Relaxed structures from a DFT study of Sb on Ga's site at the antiphase boundary on (110) in GaP (F-43m); after sliding sideways from the ideal structure

They can include metastable forms, forms that only their symmetry keeps from distorting, and reference structures, such as a clean host or a free molecule. Many lattices were held, and may come from another functional. Learned potentials proposed many of the starting structures, and made any amorphous part.

A periodic cell with the fault and a point defect at one site (107 Ga, 108 P and 1 Sb atoms), relaxed in r2SCAN:
216
Lattice="0 10.9329 0 -11.5961 0 0 0 0 34.8195" pbc="T T T"
Ga -5.797 2.942 0.949
P -7.728 4.309 0.931
P -3.867 4.31 0.931
P 0.001 4.308 0.943
Ga -5.798 8.435 0.934
P -7.737 9.786 0.933
P -3.858 9.786 0.934
P 0.001 9.786 0.945
Ga -9.662 2.943 0.96
Ga -1.933 2.944 0.96
Ga -9.665 8.415 0.955
Ga -1.929 8.415 0.955
Ga -7.708 5.702 2.833
Ga -3.882 5.703 2.834
Ga -11.594 0.224 2.87
Ga -7.727 0.213 2.862
Ga -3.864 0.213 2.862
P -9.657 1.585 2.917
P -5.796 1.578 2.898
P -1.935 1.585 2.917
Ga -11.593 5.668 2.871
P -9.66 7.041 2.895
P -1.93 7.041 2.895
P -5.795 7.079 2.87
Ga -9.606 3.015 4.819
Ga -5.794 2.953 4.839
Ga -1.983 3.015 4.819
P -11.592 4.302 4.796
P -7.69 4.364 4.752
P -3.898 4.365 4.753
Ga -9.629 8.394 4.847
Ga -5.794 8.425 4.826
Ga -1.959 8.395 4.848
P -11.592 9.714 4.751
P -7.725 9.783 4.783
P -3.864 9.783 4.783
P -5.793 1.483 6.749
Ga -7.64 0.039 6.82
Ga -3.946 0.04 6.82
Sb -11.591 0.356 6.758
P -9.249 1.71 6.774
P -2.339 1.713 6.774
Ga -11.591 5.534 6.81
Ga -7.708 5.546 6.795
Ga -3.877 5.546 6.796
P -9.653 6.948 6.759
P -1.932 6.948 6.759
P -5.793 6.981 6.757
Ga -11.591 3.969 8.64
Ga -7.693 4.014 8.649
Ga -3.892 4.015 8.649
P -9.61 2.626 8.705
P -5.792 2.561 8.672
P -1.975 2.627 8.706
P -9.643 8.026 8.686
P -5.792 8.034 8.7
P -1.942 8.026 8.686
Ga -11.59 9.386 8.658
Ga -7.715 9.45 8.667
Ga -3.87 9.45 8.667
Ga -9.653 1.133 10.592
Ga -5.793 1.127 10.599
Ga -1.933 1.133 10.592
P -11.591 5.225 10.647
Ga -9.651 6.575 10.61
Ga -5.793 6.605 10.633
Ga -1.935 6.575 10.61
P -11.591 10.703 10.622
P -7.707 5.24 10.671
P -3.88 5.24 10.671
P -7.727 10.7 10.664
P -3.859 10.7 10.664
P -9.661 2.509 12.534
P -5.794 2.503 12.541
P -1.928 2.509 12.535
P -9.66 7.976 12.535
P -1.929 7.976 12.535
Ga -11.592 3.877 12.573
Ga -7.724 3.872 12.58
Ga -3.865 3.873 12.58
P -5.795 7.994 12.554
Ga -11.592 9.34 12.553
Ga -7.732 9.348 12.587
Ga -3.857 9.347 12.587
Ga -9.664 1.146 14.481
Ga -5.796 1.142 14.486
Ga -1.928 1.146 14.481
P -11.594 5.245 14.497
P -7.729 5.244 14.501
P -3.863 5.244 14.501
Ga -9.662 6.611 14.482
Ga -5.796 6.611 14.487
Ga -1.93 6.611 14.482
P -11.594 10.709 14.483
P -7.732 10.715 14.506
P -3.86 10.715 14.507
P -9.665 2.513 16.423
P -5.798 2.513 16.425
P -1.931 2.513 16.423
Ga -7.731 3.88 16.425
Ga -3.864 3.88 16.425
Ga 0 3.881 16.424
P -9.664 7.978 16.423
P -5.798 7.978 16.427
P -1.932 7.978 16.423
Ga -7.731 9.345 16.427
Ga -3.864 9.345 16.427
Ga 0 9.346 16.414
P -7.733 5.248 18.349
P -3.867 5.248 18.349
P -0.002 5.248 18.348
P -7.733 10.715 18.349
P -3.867 10.716 18.35
P -0.002 10.713 18.341
Ga -9.666 1.147 18.364
Ga -5.8 1.148 18.366
Ga -1.933 1.147 18.364
Ga -9.666 6.614 18.366
Ga -5.8 6.613 18.368
Ga -1.934 6.614 18.366
P -9.667 2.515 20.309
P -5.801 2.516 20.31
P -1.936 2.515 20.309
Ga -7.735 3.881 20.271
Ga -3.868 3.881 20.271
Ga -0.003 3.882 20.271
P -9.667 7.982 20.309
P -5.801 7.982 20.311
P -1.936 7.982 20.31
Ga -7.734 9.349 20.271
Ga -3.869 9.349 20.271
Ga -0.003 9.348 20.267
Ga -9.668 1.133 22.245
Ga -5.803 1.133 22.246
Ga -1.937 1.133 22.246
P -7.736 5.241 22.192
P -3.87 5.241 22.192
P -0.005 5.24 22.192
Ga -9.668 6.6 22.246
Ga -5.803 6.6 22.246
Ga -1.937 6.6 22.246
P -7.735 10.707 22.192
P -3.87 10.707 22.192
P -0.005 10.707 22.19
P -9.669 2.587 24.164
P -5.804 2.587 24.164
P -1.938 2.587 24.164
Ga -7.737 4.005 24.204
Ga -3.871 4.005 24.204
Ga -0.006 4.005 24.204
P -9.669 8.054 24.164
P -5.804 8.054 24.164
P -1.938 8.054 24.164
Ga -7.736 9.472 24.204
Ga -3.871 9.472 24.204
Ga -0.006 9.472 24.203
Ga -7.736 0.085 26.05
Ga -3.871 0.085 26.05
Ga -0.005 0.085 26.05
Ga -7.736 5.551 26.049
Ga -3.87 5.551 26.049
Ga -0.005 5.551 26.05
P -9.669 1.503 26.09
P -5.804 1.503 26.09
P -1.938 1.503 26.09
P -9.669 6.97 26.09
P -5.803 6.969 26.089
P -1.938 6.97 26.09
Ga -9.669 2.956 28.008
Ga -5.803 2.956 28.008
Ga -1.937 2.956 28.009
Ga -9.669 8.423 28.008
Ga -5.803 8.423 28.006
Ga -1.937 8.423 28.008
P -7.736 4.316 28.061
P -3.87 4.315 28.061
P -0.005 4.316 28.063
P -7.736 9.783 28.062
P -3.87 9.782 28.062
P -0.005 9.783 28.064
P -9.668 1.576 29.946
P -5.802 1.574 29.944
P -1.937 1.575 29.946
P -9.668 7.042 29.945
P -5.803 7.041 29.942
P -1.937 7.042 29.945
Ga -7.736 0.209 29.984
Ga -3.869 0.208 29.984
Ga -0.004 0.209 29.986
Ga -7.735 5.675 29.981
Ga -3.869 5.676 29.981
Ga -0.004 5.676 29.984
Ga -9.667 2.946 31.889
Ga -5.801 2.944 31.886
Ga -1.934 2.946 31.889
P -7.733 4.31 31.904
P -3.868 4.31 31.904
P -0.003 4.312 31.908
Ga -9.667 8.409 31.89
Ga -5.801 8.41 31.885
Ga -1.935 8.409 31.89
P -7.735 9.775 31.907
P -3.868 9.775 31.907
P -0.003 9.776 31.911
Ga -7.736 0.216 33.827
Ga -3.863 0.215 33.827
Ga -0.001 0.215 33.834
P -9.666 1.584 33.833
P -5.799 1.577 33.827
P -1.933 1.584 33.833
Ga -7.732 5.678 33.828
Ga -3.866 5.678 33.828
Ga -0.001 5.677 33.836
P -9.666 7.046 33.834
P -5.799 7.047 33.827
P -1.933 7.046 33.834

A periodic cell with the fault and a point defect at one site (107 Ga, 108 P and 1 Sb atoms), relaxed in r2SCAN:
216
Lattice="0 10.9329 0 -11.5961 0 0 0 0 34.8195" pbc="T T T"
Ga -5.8 2.932 0.939
Ga -1.929 2.946 0.95
P -11.59 4.307 0.932
P -7.723 4.305 0.92
P -3.872 4.296 0.921
Ga -9.657 8.416 0.947
Ga -5.798 8.414 0.949
Ga -1.936 8.406 0.948
P -7.728 9.781 0.932
P -3.863 9.779 0.931
P -0.001 9.777 0.923
Ga -9.656 2.946 0.951
Ga -11.575 0.265 2.805
Ga -7.726 5.662 2.845
Ga -3.892 5.669 2.831
Ga -7.734 0.214 2.857
Ga -3.879 0.216 2.851
P -9.646 1.605 2.909
P -5.803 1.587 2.896
P -1.938 1.586 2.906
Ga -11.592 5.678 2.851
P -9.65 7.031 2.877
P -5.809 7.05 2.89
P -1.955 7.006 2.865
P -11.537 9.664 4.595
Ga -5.815 2.972 4.836
Ga -1.92 3.049 4.785
P -11.558 4.336 4.777
P -7.739 4.328 4.778
P -3.885 4.342 4.771
Ga -9.57 8.396 4.816
Ga -5.796 8.443 4.823
Ga -1.966 8.4 4.797
P -7.71 9.815 4.796
P -3.874 9.8 4.768
Ga -9.646 2.923 4.911
Ga -3.946 0.115 6.789
Ga -7.836 0.157 6.793
P -9.824 1.444 6.77
P -5.877 1.53 6.753
P -2.114 1.714 6.786
Ga -11.591 5.551 6.799
Ga -7.71 5.554 6.795
Ga -3.864 5.565 6.795
P -9.65 6.968 6.753
P -5.79 6.991 6.75
P -1.92 6.969 6.76
Sb -0.861 10.462 6.762
Ga -7.733 4.016 8.648
Ga -7.692 9.521 8.618
Ga -3.847 9.488 8.632
P -9.646 2.591 8.65
P -5.803 2.603 8.682
P -1.93 2.681 8.737
Ga -11.546 4.028 8.66
Ga -3.894 4.049 8.667
P -9.571 8.019 8.698
P -1.948 8.002 8.726
P -5.783 8.071 8.681
Ga -11.515 9.304 8.88
Ga -5.795 1.149 10.598
Ga -9.63 1.179 10.582
Ga -1.947 1.154 10.605
Ga -9.641 6.588 10.638
Ga -5.806 6.629 10.613
Ga -1.946 6.568 10.638
P -7.715 5.241 10.671
P -11.585 5.251 10.677
P -3.893 5.25 10.691
P -7.723 10.719 10.657
P -3.863 10.717 10.654
P -11.577 10.756 10.691
P -9.652 2.524 12.546
P -5.795 2.514 12.549
P -1.926 2.527 12.547
P -9.657 8.003 12.548
P -5.797 8.006 12.549
P -1.93 7.993 12.546
Ga -11.583 3.888 12.589
Ga -7.72 3.889 12.592
Ga -3.87 3.882 12.597
Ga -11.595 9.362 12.599
Ga -7.726 9.373 12.586
Ga -3.86 9.365 12.582
Ga -9.658 1.161 14.49
Ga -5.794 1.156 14.494
Ga -1.93 1.162 14.492
P -11.592 5.262 14.507
P -7.726 5.264 14.507
P -3.863 5.263 14.509
Ga -9.659 6.628 14.49
Ga -5.795 6.631 14.489
Ga -1.928 6.627 14.492
P -11.593 10.73 14.515
P -7.728 10.729 14.513
P -3.86 10.728 14.508
P -9.659 2.528 16.43
P -5.794 2.528 16.431
P -1.929 2.529 16.431
Ga -11.591 3.895 16.432
Ga -7.727 3.895 16.431
Ga -3.862 3.896 16.433
P -9.659 7.991 16.432
P -5.793 7.993 16.432
P -1.928 7.991 16.433
Ga -11.592 9.358 16.436
Ga -7.727 9.358 16.433
Ga -3.86 9.359 16.431
Ga -9.659 1.16 18.37
Ga -5.795 1.16 18.371
Ga -1.929 1.16 18.371
P -11.592 5.26 18.356
P -7.726 5.261 18.355
P -3.862 5.261 18.357
Ga -9.66 6.624 18.373
Ga -5.794 6.626 18.372
Ga -1.928 6.625 18.373
P -11.593 10.728 18.356
P -7.727 10.727 18.354
P -3.862 10.728 18.353
P -9.659 2.525 20.315
P -5.794 2.525 20.315
P -1.929 2.525 20.315
Ga -11.592 3.89 20.276
Ga -7.727 3.891 20.275
Ga -3.862 3.891 20.276
P -9.659 7.992 20.315
P -5.794 7.993 20.315
P -1.929 7.992 20.316
Ga -11.592 9.358 20.276
Ga -7.727 9.358 20.275
Ga -3.861 9.358 20.274
Ga -9.661 1.14 22.249
Ga -5.795 1.14 22.249
Ga -1.93 1.14 22.249
P -11.593 5.248 22.196
P -7.728 5.248 22.196
P -3.863 5.248 22.196
Ga -9.661 6.606 22.249
Ga -5.795 6.607 22.249
Ga -1.93 6.606 22.249
P -11.593 10.714 22.196
P -7.728 10.714 22.196
P -3.862 10.714 22.196
P -9.662 2.591 24.166
P -5.797 2.592 24.166
P -1.931 2.592 24.167
Ga -11.595 4.009 24.206
Ga -7.729 4.009 24.206
Ga -3.864 4.009 24.206
P -9.662 8.058 24.166
P -5.797 8.058 24.166
P -1.931 8.058 24.166
Ga -11.595 9.475 24.206
Ga -7.729 9.476 24.206
Ga -3.864 9.475 24.206
Ga -11.593 0.088 26.049
Ga -3.863 0.088 26.049
Ga -7.728 5.555 26.049
Ga -3.863 5.555 26.05
Ga -7.728 0.088 26.05
P -9.661 1.505 26.09
P -5.796 1.505 26.09
P -1.93 1.505 26.09
Ga -11.594 5.554 26.05
P -9.661 6.971 26.09
P -5.795 6.972 26.09
P -1.93 6.972 26.09
Ga -9.658 2.958 28.007
Ga -5.793 2.958 28.007
Ga -1.928 2.958 28.007
Ga -9.659 8.425 28.007
Ga -5.793 8.426 28.007
Ga -1.928 8.425 28.006
P -11.591 4.317 28.061
P -7.726 4.317 28.06
P -3.861 4.317 28.06
P -11.591 9.784 28.06
P -7.726 9.784 28.061
P -3.86 9.785 28.061
P -9.659 1.577 29.943
P -5.795 1.576 29.941
P -1.929 1.576 29.943
P -9.661 7.04 29.94
P -5.795 7.042 29.941
P -1.929 7.04 29.939
Ga -11.592 0.211 29.98
Ga -7.727 0.209 29.983
Ga -3.862 0.21 29.982
Ga -11.593 5.674 29.982
Ga -7.727 5.676 29.981
Ga -3.862 5.675 29.981
Ga -9.66 2.944 31.888
Ga -5.796 2.943 31.885
Ga -1.93 2.944 31.888
P -11.593 4.308 31.904
P -7.728 4.309 31.902
P -3.863 4.309 31.902
Ga -9.661 8.407 31.884
Ga -5.794 8.41 31.885
Ga -1.929 8.407 31.882
P -11.593 9.773 31.897
P -7.729 9.772 31.902
P -3.861 9.773 31.901
Ga -11.594 0.209 33.818
Ga -7.731 0.208 33.824
Ga -3.862 0.208 33.825
P -9.662 1.576 33.828
P -5.797 1.569 33.82
P -1.93 1.576 33.828
Ga -11.594 5.676 33.829
Ga -7.726 5.68 33.825
Ga -3.863 5.676 33.826
P -9.662 7.045 33.827
P -5.794 7.047 33.826
P -1.93 7.044 33.823

A periodic cell with the fault and a point defect at one site (107 Ga, 108 P and 1 Sb atoms), relaxed in r2SCAN:
216
Lattice="0 10.9329 0 -11.5961 0 0 0 0 34.8195" pbc="T T T"
P -7.734 4.312 0.929
P -3.875 4.303 0.934
P -0.001 4.305 0.938
Ga -5.791 8.429 0.941
P -7.734 9.78 0.939
P -3.859 9.787 0.931
P -0.004 9.776 0.94
Ga -9.666 2.939 0.964
Ga -5.807 2.939 0.953
Ga -1.937 2.945 0.954
Ga -9.666 8.413 0.95
Ga -1.937 8.408 0.953
Ga -7.696 5.713 2.826
Ga -7.738 0.214 2.863
Ga -3.874 0.214 2.858
Ga -0.004 0.215 2.859
P -9.67 1.58 2.919
P -5.804 1.579 2.903
P -1.938 1.576 2.901
Ga -11.592 5.664 2.864
Ga -3.874 5.669 2.853
P -9.663 7.04 2.888
P -1.936 7.022 2.887
P -5.778 7.077 2.882
P -7.691 4.381 4.73
P -0.059 9.701 4.739
Ga -9.621 3.006 4.83
Ga -5.803 2.957 4.849
Ga -1.935 2.966 4.828
P -11.591 4.307 4.793
P -3.868 4.317 4.782
Ga -9.658 8.405 4.829
Ga -5.818 8.439 4.835
Ga -2.002 8.37 4.836
P -7.754 9.799 4.792
P -3.879 9.785 4.778
P -9.673 6.969 6.747
Ga -3.854 0.044 6.814
Ga -7.683 0.103 6.811
Sb -11.352 0.264 6.752
P -5.711 1.482 6.758
P -1.999 1.514 6.774
Ga -3.891 5.542 6.802
Ga -0.002 5.544 6.803
Ga -7.722 5.566 6.781
P -1.95 6.943 6.761
P -5.8 6.993 6.754
P -8.78 2.177 6.873
Ga -7.736 3.993 8.599
Ga -7.746 9.481 8.645
P -5.793 2.567 8.678
P -1.957 2.588 8.692
Ga -3.898 4.001 8.651
Ga -0.028 4.01 8.656
P -9.671 8.046 8.675
P -1.973 8.016 8.692
P -5.815 8.058 8.69
Ga -0.049 9.388 8.686
Ga -3.882 9.459 8.666
P -9.708 2.636 8.789
Ga -9.674 1.125 10.624
Ga -5.803 1.138 10.604
Ga -1.95 1.132 10.611
Ga -9.647 6.585 10.608
Ga -5.802 6.614 10.623
Ga -1.94 6.584 10.63
P -0.018 10.699 10.646
P -7.705 5.249 10.657
P -3.874 5.239 10.664
P -0.004 5.245 10.668
P -7.737 10.708 10.661
P -3.875 10.704 10.669
P -5.81 2.517 12.543
P -1.939 2.519 12.542
P -9.668 7.983 12.536
P -9.67 2.517 12.552
Ga -7.737 3.896 12.574
Ga -3.877 3.881 12.583
Ga -0.004 3.882 12.584
P -5.798 7.996 12.554
P -1.944 7.983 12.551
Ga -0.009 9.339 12.575
Ga -7.736 9.352 12.583
Ga -3.87 9.357 12.597
Ga -9.669 1.155 14.493
Ga -5.807 1.155 14.488
Ga -1.936 1.155 14.489
P -7.739 5.252 14.507
P -3.874 5.251 14.505
P -0.006 5.254 14.505
Ga -9.669 6.619 14.485
Ga -5.807 6.618 14.49
Ga -1.941 6.614 14.493
P -7.738 10.721 14.506
P -3.87 10.728 14.512
P -0.005 10.719 14.493
P -9.67 2.521 16.434
P -5.806 2.521 16.43
P -1.937 2.522 16.429
Ga -7.738 3.889 16.431
Ga -3.872 3.886 16.429
Ga -0.005 3.889 16.431
P -9.67 7.987 16.426
P -5.804 7.987 16.43
P -1.939 7.987 16.43
Ga -7.737 9.354 16.429
Ga -3.872 9.355 16.431
Ga -0.006 9.354 16.422
P -0.006 10.722 18.348
Ga -9.67 1.155 18.372
Ga -5.805 1.155 18.37
Ga -1.938 1.155 18.369
P -7.737 5.257 18.355
P -3.871 5.256 18.352
P -0.006 5.258 18.354
Ga -9.669 6.623 18.369
Ga -5.804 6.622 18.371
Ga -1.939 6.622 18.371
P -7.737 10.723 18.353
P -3.871 10.723 18.354
P -9.669 2.523 20.316
P -5.804 2.523 20.314
P -1.938 2.523 20.314
Ga -7.736 3.889 20.276
Ga -3.87 3.889 20.274
Ga -0.005 3.889 20.275
P -9.669 7.99 20.314
P -5.803 7.99 20.315
P -1.938 7.99 20.315
Ga -7.736 9.356 20.275
Ga -3.871 9.356 20.276
Ga -0.006 9.356 20.272
Ga -5.803 1.141 22.25
Ga -1.937 1.14 22.249
P -7.736 5.248 22.196
P -3.871 5.247 22.195
P -0.005 5.248 22.196
Ga -9.669 6.607 22.249
Ga -5.803 6.607 22.25
Ga -1.938 6.607 22.25
P -7.736 10.714 22.196
P -3.87 10.715 22.196
P -0.005 10.714 22.194
Ga -9.669 1.14 22.25
P -9.669 2.593 24.168
P -5.803 2.593 24.168
P -1.938 2.593 24.167
Ga -7.736 4.011 24.207
Ga -3.871 4.011 24.207
Ga -0.005 4.011 24.207
P -9.669 8.06 24.167
P -5.803 8.06 24.167
P -1.938 8.06 24.168
Ga -7.736 9.478 24.207
Ga -3.871 9.478 24.207
Ga -0.005 9.478 24.206
Ga -7.736 0.09 26.052
Ga -3.87 0.09 26.052
Ga -0.005 0.089 26.052
P -9.669 1.507 26.093
P -5.803 1.507 26.092
P -1.938 1.507 26.092
Ga -7.736 5.556 26.051
Ga -3.87 5.556 26.052
Ga -0.005 5.556 26.052
P -9.669 6.974 26.092
P -5.803 6.974 26.092
P -1.938 6.974 26.092
Ga -9.669 2.96 28.011
Ga -5.803 2.96 28.01
Ga -1.938 2.96 28.01
Ga -9.669 8.427 28.009
Ga -5.803 8.427 28.009
Ga -1.938 8.426 28.01
P -7.736 4.319 28.062
P -3.87 4.319 28.064
P -0.005 4.319 28.065
P -7.736 9.786 28.064
P -3.87 9.786 28.064
P -0.005 9.786 28.065
P -9.668 1.577 29.947
P -5.803 1.577 29.946
P -1.937 1.578 29.946
P -9.668 7.044 29.945
P -5.803 7.044 29.944
P -1.937 7.043 29.946
Ga -7.736 0.211 29.986
Ga -3.87 0.211 29.985
Ga -0.005 0.211 29.987
Ga -7.735 5.678 29.982
Ga -3.87 5.678 29.985
Ga -0.004 5.678 29.985
Ga -9.667 2.944 31.891
Ga -5.803 2.944 31.889
Ga -1.936 2.948 31.888
P -7.735 4.31 31.903
P -3.87 4.31 31.907
P -0.003 4.311 31.908
Ga -9.668 8.411 31.889
Ga -5.802 8.411 31.888
Ga -1.937 8.41 31.891
P -7.735 9.775 31.908
P -3.869 9.776 31.907
P -0.004 9.776 31.91
Ga -7.736 0.21 33.832
Ga -3.865 0.217 33.827
Ga -0.003 0.214 33.833
P -9.666 1.58 33.835
P -5.803 1.576 33.83
P -1.933 1.583 33.83
Ga -7.735 5.676 33.826
Ga -3.871 5.677 33.832
Ga -0.002 5.677 33.834
P -9.667 7.045 33.83
P -5.802 7.047 33.83
P -1.937 7.042 33.832

A periodic cell with the fault and a point defect at one site (107 Ga, 108 P and 1 Sb atoms), relaxed in r2SCAN:
216
Lattice="0 10.9329 0 -11.5961 0 0 0 0 34.8195" pbc="T T T"
Ga -9.666 3.011 0.925
Ga -5.797 2.97 0.945
Ga -1.94 2.971 0.945
P -7.722 4.349 0.905
P -3.868 4.339 0.93
P -0.014 4.349 0.905
Ga -9.667 8.462 0.939
Ga -5.785 8.477 0.929
Ga -1.953 8.477 0.929
P -7.736 9.826 0.935
P -3.869 9.847 0.906
P -0.002 9.826 0.935
Ga -3.868 5.707 2.85
Ga -7.703 5.783 2.765
Ga -0.033 5.783 2.765
Ga -7.725 0.233 2.88
Ga -3.868 0.227 2.863
Ga -0.011 0.233 2.88
P -9.666 1.62 2.858
P -5.798 1.601 2.894
P -1.938 1.602 2.893
P -9.666 7.094 2.874
P -5.77 7.115 2.863
P -1.966 7.115 2.862
P -7.58 4.487 4.688
P -0.154 4.487 4.687
Ga -5.773 2.977 4.828
Ga -1.961 2.977 4.828
P -3.867 4.344 4.779
Ga -9.665 8.432 4.848
Ga -5.798 8.432 4.845
Ga -1.936 8.432 4.845
P -7.732 9.79 4.792
P -3.867 9.796 4.786
P -0.002 9.79 4.792
Sb -9.666 2.994 5.061
Ga -3.866 0.087 6.806
P -5.8 1.508 6.751
P -1.932 1.508 6.751
Ga -3.866 5.54 6.814
Ga -7.717 5.553 6.8
Ga -0.015 5.553 6.8
P -9.664 6.961 6.756
P -5.789 6.963 6.774
P -1.943 6.964 6.774
Ga -7.616 10.893 6.874
Ga -0.116 10.893 6.873
P -9.663 1.061 7.162
Ga -11.566 3.952 8.623
Ga -7.76 3.952 8.623
P -5.801 2.571 8.688
P -1.929 2.571 8.687
Ga -3.865 3.982 8.655
P -9.663 8.043 8.685
P -5.75 7.983 8.733
P -1.98 7.984 8.733
Ga -7.667 9.384 8.702
Ga -0.063 9.385 8.702
Ga -3.865 9.456 8.659
P -9.663 2.492 8.779
Ga -5.802 1.11 10.612
Ga -1.927 1.11 10.612
P -11.586 5.202 10.642
P -7.739 5.202 10.643
Ga -5.782 6.53 10.63
Ga -1.947 6.531 10.63
Ga -9.662 6.578 10.599
Ga -9.663 1.108 10.689
P -3.864 5.17 10.692
P -7.729 10.681 10.676
P -3.865 10.693 10.666
P 0 10.681 10.676
P -9.662 7.961 12.54
P -5.796 7.952 12.544
P -1.933 7.953 12.544
P -9.662 2.496 12.608
P -5.806 2.489 12.552
P -1.922 2.489 12.551
Ga -3.864 3.833 12.61
Ga -11.59 3.863 12.584
Ga -7.734 3.863 12.584
Ga -7.726 9.324 12.591
Ga -3.864 9.323 12.581
Ga -0.002 9.324 12.591
Ga -9.662 1.13 14.53
Ga -5.801 1.125 14.493
Ga -1.926 1.126 14.493
P -7.728 5.239 14.503
P -3.864 5.232 14.512
P 0 5.239 14.503
Ga -9.662 6.602 14.488
Ga -5.794 6.601 14.494
Ga -1.934 6.601 14.494
P -11.593 10.694 14.515
P -7.731 10.694 14.515
P -3.864 10.698 14.502
P -5.797 2.505 16.428
P -1.931 2.505 16.429
Ga -7.728 3.874 16.428
Ga -3.864 3.871 16.434
Ga 0.001 3.874 16.428
P -9.662 7.97 16.43
P -5.794 7.972 16.433
P -1.933 7.972 16.433
Ga -7.729 9.335 16.437
Ga -3.864 9.341 16.43
Ga 0.001 9.335 16.437
P -9.662 2.509 16.453
Ga -9.662 1.146 18.386
Ga -5.798 1.146 18.371
Ga -1.93 1.146 18.371
P -7.728 5.247 18.35
P -3.864 5.246 18.355
P 0 5.248 18.351
Ga -9.662 6.61 18.37
Ga -5.795 6.612 18.373
Ga -1.933 6.612 18.373
P -11.595 10.714 18.356
P -7.73 10.713 18.356
P -3.864 10.716 18.351
P -9.662 2.521 20.322
P -5.797 2.519 20.312
P -1.931 2.52 20.313
Ga -7.729 3.886 20.273
Ga -3.864 3.884 20.276
Ga 0 3.886 20.273
P -9.662 7.985 20.311
P -5.796 7.986 20.313
P -1.933 7.986 20.313
Ga -7.729 9.351 20.276
Ga -3.864 9.353 20.273
Ga 0.001 9.351 20.276
Ga -5.798 1.142 22.248
Ga -1.932 1.142 22.248
P -3.865 5.25 22.193
P -7.73 5.251 22.19
P 0 5.251 22.191
Ga -9.663 6.609 22.247
Ga -5.797 6.609 22.248
Ga -1.933 6.609 22.248
P -7.73 10.716 22.194
P -3.865 10.717 22.191
P 0.001 10.716 22.194
Ga -9.663 1.142 22.253
P -9.664 2.602 24.165
P -5.798 2.602 24.162
P -1.933 2.602 24.162
Ga -7.731 4.02 24.202
Ga -3.865 4.019 24.204
Ga 0 4.02 24.202
P -9.663 8.069 24.162
P -5.798 8.068 24.162
P -1.933 8.068 24.162
Ga -7.731 9.485 24.205
Ga -3.865 9.486 24.202
Ga 0 9.485 24.205
Ga -7.731 0.104 26.047
Ga -3.866 0.105 26.043
Ga -0.001 0.104 26.047
Ga -7.732 5.571 26.042
Ga -3.866 5.57 26.046
Ga 0 5.571 26.043
P -9.664 1.521 26.09
P -5.799 1.522 26.087
P -1.934 1.522 26.088
P -9.664 6.989 26.088
P -5.799 6.988 26.088
P -1.933 6.988 26.088
Ga -9.665 2.98 28.001
Ga -5.8 2.981 28
Ga -1.935 2.981 28.001
Ga -5.8 8.448 28
Ga -1.935 8.448 28
Ga -9.666 8.45 28
P -7.733 4.34 28.055
P -3.867 4.34 28.06
P -0.002 4.339 28.055
P -7.732 9.807 28.061
P -3.868 9.807 28.055
P -0.003 9.807 28.061
P -9.666 1.602 29.939
P -5.801 1.604 29.939
P -1.936 1.604 29.939
P -9.666 7.073 29.937
P -5.801 7.071 29.937
P -1.936 7.071 29.937
Ga -7.733 0.237 29.979
Ga -3.868 0.238 29.972
Ga -0.003 0.237 29.979
Ga -7.734 5.707 29.968
Ga -3.868 5.706 29.976
Ga -0.002 5.707 29.968
Ga -9.667 2.978 31.874
Ga -5.802 2.981 31.875
Ga -1.934 2.981 31.875
P -7.735 4.344 31.889
P -3.868 4.344 31.901
P -0.002 4.345 31.889
Ga -9.668 8.442 31.88
Ga -5.801 8.443 31.878
Ga -1.938 8.443 31.878
P -7.735 9.807 31.905
P -3.869 9.809 31.895
P -0.004 9.807 31.905
Ga -7.735 0.252 33.824
Ga -3.869 0.265 33.803
Ga -0.003 0.252 33.824
P -9.667 1.619 33.821
P -5.805 1.62 33.816
P -1.933 1.62 33.816
Ga -7.73 5.718 33.804
Ga -3.869 5.713 33.826
Ga -0.007 5.718 33.804
P -9.667 7.082 33.823
P -5.799 7.086 33.823
P -1.938 7.086 33.823
